Relaxed structures: I41/amd ZrSiO4(100) on Fd-3m Si(111)

2 cells of ZrSiO4(100) on 6 of Si(111), with [010] along [1-21]; the film is strained by +0.7% and −3.8% in the plane and +1.5% along its normal. The learned potential PET-MAD placed the film on the substrate, for up to three pairs of terminations. DFT then relaxed up to 6 Å on each side of the interface, with the rest of the substrate held and the rest of the film rigid, and the same atoms of each slab alone.

The interface (6 H, 96 O, 120 Si and 24 Zr atoms), relaxed in r2SCAN+rVV10:
246
Lattice="0 6.6516 0 -11.5209 0 0 0 0 60.48" pbc="T T F"
H -11.509 0.006 7.722
H -7.669 0.006 7.722
H -3.829 0.006 7.722
H -9.589 3.332 7.722
H -5.749 3.332 7.722
H -1.909 3.332 7.722
Si -11.512 0.004 9.216
Si -7.672 0.004 9.216
Si -3.832 0.004 9.216
Si -9.592 3.33 9.216
Si -5.752 3.33 9.216
Si -1.911 3.33 9.216
Si -9.593 1.111 9.972
Si -5.753 1.111 9.972
Si -1.913 1.111 9.972
Si -11.513 4.437 9.972
Si -7.673 4.437 9.972
Si -3.833 4.437 9.972
Si -9.591 1.112 12.321
Si -5.751 1.112 12.321
Si -1.911 1.112 12.321
Si -11.512 4.438 12.321
Si -7.671 4.438 12.321
Si -3.831 4.438 12.321
Si -11.511 2.22 13.101
Si -7.671 2.22 13.101
Si -3.831 2.22 13.101
Si -9.591 5.546 13.101
Si -5.751 5.546 13.101
Si -1.911 5.546 13.101
Si -7.681 2.217 15.448
Si -3.84 2.217 15.448
Si 0 2.217 15.448
Si -9.601 5.543 15.448
Si -5.76 5.543 15.448
Si -1.92 5.543 15.448
Si -7.681 0 16.232
Si -3.84 0 16.232
Si 0 0 16.232
Si -9.601 3.326 16.232
Si -5.76 3.326 16.232
Si -1.92 3.326 16.232
Si -7.681 0 18.583
Si -3.84 0 18.583
Si 0 0 18.583
Si -9.601 3.326 18.583
Si -5.76 3.326 18.583
Si -1.92 3.326 18.583
Si -9.601 1.109 19.367
Si -5.76 1.109 19.367
Si -1.92 1.109 19.367
Si -7.681 4.434 19.367
Si -3.84 4.434 19.367
Si 0 4.434 19.367
Si -9.601 1.109 21.719
Si -5.76 1.109 21.719
Si -1.92 1.109 21.719
Si -7.681 4.434 21.719
Si -3.84 4.434 21.719
Si 0 4.434 21.719
Si -7.681 2.217 22.503
Si -3.84 2.217 22.503
Si 0 2.217 22.503
Si -9.601 5.543 22.503
Si -5.76 5.543 22.503
Si -1.92 5.543 22.503
Si -7.681 2.217 24.854
Si -3.84 2.217 24.854
Si 0 2.217 24.854
Si -9.601 5.543 24.854
Si -5.76 5.543 24.854
Si -1.92 5.543 24.854
Si -7.681 0 25.638
Si -3.84 0 25.638
Si 0 0 25.638
Si -9.601 3.326 25.638
Si -5.76 3.326 25.638
Si -1.92 3.326 25.638
Si -7.654 0.016 28.019
Si -3.87 0.004 27.986
Si -9.632 3.342 28.019
Si -5.788 3.286 27.974
Si -1.895 3.33 27.986
Si -11.499 6.611 27.974
Si -1.905 1.08 28.647
Si -3.861 4.406 28.647
Si -9.605 1.106 28.746
Si -7.682 4.432 28.746
Si -5.746 1.125 28.901
Si -0.019 4.45 28.901
Si -1.814 1.091 30.954
Si -3.956 4.418 30.954
Si -9.669 1.127 31.085
Si -7.621 4.453 31.085
Si -5.687 1.138 31.37
Si -0.084 4.463 31.371
Si -7.742 2.243 31.834
Si -3.598 2.266 31.801
Si -9.55 5.569 31.833
Si -2.173 5.592 31.802
Si -0.038 2.183 32.018
Si -5.733 5.509 32.018
O -2.793 2.33 33.423
O -2.979 5.656 33.423
O -8.214 2.279 33.553
O -9.081 5.604 33.553
Zr -0.7 2.268 34.743
Zr -5.074 5.593 34.743
O -6.93 0.171 34.76
O -1.096 0.187 34.835
O -10.355 1.026 34.798
O -4.667 1.034 34.803
Si -9.338 2.262 34.751
Si -3.647 2.281 34.793
O -10.365 3.496 34.76
O -4.678 3.513 34.832
O -6.94 4.352 34.797
O -1.107 4.36 34.804
Si -7.957 5.588 34.751
Si -2.127 5.607 34.794
Zr -6.483 2.264 34.894
Zr -10.812 5.59 34.894
O -8.341 2.265 36.02
O -2.56 2.264 35.965
O -8.954 5.59 36.021
O -3.215 5.589 35.965
O -6.087 2.26 36.948
O -0.317 2.264 36.915
O -11.208 5.584 36.948
O -5.457 5.589 36.916
O -1.771 0.161 38.134
O -4.003 1.036 38.135
Si -10.811 2.261 38.148
Zr -2.156 2.261 38.125
O -4.005 3.488 38.136
O -1.771 4.361 38.137
Si -6.484 5.587 38.148
Zr -3.618 5.587 38.126
O -7.525 0.163 38.152
O -9.77 1.033 38.153
Zr -7.937 2.261 38.155
Si -5.04 2.261 38.168
O -9.771 3.489 38.154
O -7.524 4.359 38.156
Zr -9.358 5.587 38.155
Si -0.734 5.587 38.168
O -6.079 2.258 39.386
O -0.319 2.258 39.386
O -11.216 5.59 39.387
O -5.456 5.59 39.387
O -8.335 2.261 40.262
O -2.574 2.261 40.262
O -8.962 5.587 40.263
O -3.201 5.587 40.263
O -6.898 0.168 41.501
O -1.138 0.168 41.501
O -10.399 1.03 41.502
O -4.638 1.03 41.502
Si -9.363 2.261 41.5
Zr -6.486 2.261 41.5
Si -3.602 2.261 41.5
Zr -0.726 2.261 41.5
O -10.399 3.491 41.499
O -4.639 3.491 41.499
O -6.896 4.356 41.498
O -1.136 4.356 41.498
Zr -10.809 5.587 41.5
Si -7.932 5.587 41.5
Zr -5.049 5.587 41.5
Si -2.172 5.587 41.5
O -8.336 2.264 42.739
O -2.575 2.264 42.739
O -8.96 5.584 42.738
O -3.199 5.584 42.738
O -6.082 2.261 43.615
O -0.321 2.261 43.615
O -11.215 5.587 43.614
O -5.455 5.587 43.614
O -7.519 0.165 44.851
O -1.758 0.165 44.851
O -9.776 1.03 44.85
O -4.016 1.03 44.85
Si -10.812 2.261 44.852
Zr -7.929 2.261 44.852
Si -5.052 2.261 44.852
Zr -2.168 2.261 44.852
O -9.779 3.494 44.853
O -4.018 3.494 44.853
O -7.519 4.356 44.854
O -1.758 4.356 44.854
Zr -9.366 5.587 44.852
Si -6.483 5.587 44.852
Zr -3.606 5.587 44.852
Si -0.722 5.587 44.852
O -6.079 2.258 46.091
O -0.319 2.258 46.091
O -11.216 5.59 46.091
O -5.456 5.59 46.091
O -8.335 2.261 46.966
O -2.574 2.261 46.966
O -8.962 5.587 46.967
O -3.201 5.587 46.967
O -6.902 0.167 48.199
O -1.142 0.167 48.199
O -10.394 1.029 48.199
O -4.634 1.029 48.199
Si -9.361 2.26 48.197
Zr -6.47 2.261 48.206
Si -3.6 2.26 48.197
Zr -0.709 2.261 48.206
O -10.393 3.492 48.197
O -4.633 3.492 48.197
O -6.902 4.354 48.197
O -1.141 4.354 48.197
Zr -10.825 5.587 48.207
Si -7.935 5.586 48.199
Zr -5.065 5.587 48.207
Si -2.175 5.586 48.199
O -8.318 2.261 49.43
O -2.557 2.261 49.43
O -8.979 5.584 49.43
O -3.218 5.584 49.43
O -6.026 2.26 50.304
O -0.266 2.26 50.304
O -11.268 5.584 50.305
O -5.507 5.584 50.305
Zr -7.891 2.259 51.489
Zr -2.13 2.259 51.489
Zr -9.405 5.584 51.491
Zr -3.644 5.584 51.491
O -7.543 0.131 51.676
O -1.782 0.131 51.676
O -9.751 1.06 51.677
O -3.99 1.06 51.677
Si -10.857 2.258 51.666
Si -5.097 2.258 51.666
O -9.751 3.457 51.678
O -3.99 3.457 51.678
O -7.545 4.386 51.68
O -1.785 4.386 51.68
Si -6.437 5.584 51.666
Si -0.677 5.584 51.666
O -6.275 2.259 52.75
O -0.514 2.259 52.75
O -11.021 5.585 52.751
O -5.261 5.585 52.751

The strained slab of I41/amd ZrSiO4(100) alone (96 O, 24 Si and 24 Zr atoms), relaxed in r2SCAN+rVV10:
144
Lattice="0 6.6516 0 -11.5209 0 0 0 0 33.6" pbc="T T F"
O -8.139 2.251 7.231
O -2.379 2.251 7.231
O -9.161 5.577 7.231
O -3.4 5.577 7.231
O -6.87 0.121 8.303
O -1.109 0.121 8.303
O -10.43 1.055 8.303
O -4.669 1.055 8.302
Si -9.321 2.251 8.312
Si -3.561 2.251 8.312
O -10.43 3.446 8.302
O -4.669 3.446 8.302
O -6.87 4.381 8.302
O -1.11 4.381 8.303
Si -7.978 5.577 8.312
Si -2.218 5.577 8.312
Zr -6.523 2.251 8.485
Zr -0.763 2.251 8.485
Zr -10.777 5.577 8.485
Zr -5.016 5.577 8.485
O -8.393 2.252 9.67
O -2.633 2.252 9.67
O -8.907 5.576 9.671
O -3.146 5.577 9.671
O -6.103 2.252 10.548
O -0.342 2.252 10.548
O -11.197 5.577 10.548
O -5.436 5.577 10.548
O -7.517 0.158 11.775
O -1.756 0.158 11.775
O -9.783 1.021 11.775
O -4.023 1.021 11.775
Si -10.817 2.252 11.778
Zr -7.947 2.252 11.77
Si -5.056 2.252 11.778
Zr -2.187 2.252 11.77
O -9.784 3.484 11.776
O -4.023 3.484 11.776
O -7.516 4.346 11.777
O -1.755 4.346 11.777
Zr -9.352 5.578 11.77
Si -6.483 5.578 11.778
Zr -3.592 5.578 11.77
Si -0.722 5.578 11.778
O -6.081 2.25 13.01
O -0.321 2.25 13.01
O -11.218 5.581 13.01
O -5.458 5.581 13.01
O -8.337 2.252 13.885
O -2.576 2.252 13.885
O -8.964 5.579 13.887
O -3.203 5.579 13.887
O -6.901 0.159 15.124
O -1.14 0.159 15.124
O -10.401 1.022 15.126
O -4.64 1.022 15.126
Si -9.365 2.253 15.124
Zr -6.488 2.252 15.124
Si -3.604 2.253 15.124
Zr -0.728 2.252 15.124
O -10.401 3.483 15.123
O -4.641 3.483 15.123
O -6.898 4.348 15.122
O -1.138 4.348 15.122
Zr -10.811 5.579 15.123
Si -7.934 5.578 15.124
Zr -5.051 5.579 15.123
Si -2.174 5.578 15.124
O -8.338 2.256 16.362
O -2.578 2.256 16.362
O -8.962 5.575 16.362
O -3.201 5.575 16.362
O -6.084 2.253 17.239
O -0.323 2.253 17.239
O -11.217 5.578 17.237
O -5.457 5.578 17.237
O -7.521 0.157 18.475
O -1.761 0.157 18.475
O -9.778 1.022 18.474
O -4.018 1.022 18.474
Si -10.815 2.252 18.476
Zr -7.931 2.253 18.475
Si -5.054 2.252 18.476
Zr -2.171 2.253 18.475
O -9.781 3.485 18.476
O -4.02 3.485 18.476
O -7.521 4.348 18.478
O -1.76 4.348 18.478
Zr -9.368 5.578 18.476
Si -6.485 5.579 18.476
Zr -3.608 5.578 18.476
Si -0.724 5.579 18.476
O -6.081 2.25 19.714
O -0.321 2.25 19.714
O -11.218 5.581 19.714
O -5.458 5.581 19.714
O -8.337 2.252 20.589
O -2.576 2.252 20.589
O -8.964 5.579 20.591
O -3.203 5.579 20.591
O -6.904 0.158 21.823
O -1.144 0.158 21.823
O -10.396 1.02 21.823
O -4.636 1.02 21.823
Si -9.363 2.252 21.821
Zr -6.472 2.252 21.83
Si -3.602 2.252 21.821
Zr -0.711 2.252 21.83
O -10.396 3.483 21.821
O -4.635 3.483 21.821
O -6.904 4.346 21.821
O -1.143 4.346 21.821
Zr -10.828 5.578 21.83
Si -7.937 5.578 21.822
Zr -5.067 5.578 21.83
Si -2.177 5.578 21.822
O -8.32 2.253 23.053
O -2.559 2.253 23.053
O -8.981 5.576 23.054
O -3.221 5.576 23.054
O -6.028 2.252 23.928
O -0.268 2.252 23.928
O -11.27 5.575 23.929
O -5.509 5.575 23.929
Zr -7.893 2.251 25.113
Zr -2.132 2.251 25.113
Zr -9.407 5.576 25.114
Zr -3.647 5.576 25.114
O -7.545 0.122 25.299
O -1.784 0.122 25.299
O -9.753 1.052 25.301
O -3.992 1.052 25.301
Si -10.86 2.25 25.29
Si -5.099 2.25 25.29
O -9.753 3.449 25.302
O -3.993 3.449 25.302
O -7.547 4.378 25.303
O -1.787 4.378 25.303
Si -6.439 5.575 25.29
Si -0.679 5.575 25.29
O -6.277 2.25 26.374
O -0.516 2.25 26.374
O -11.023 5.577 26.375
O -5.263 5.577 26.375
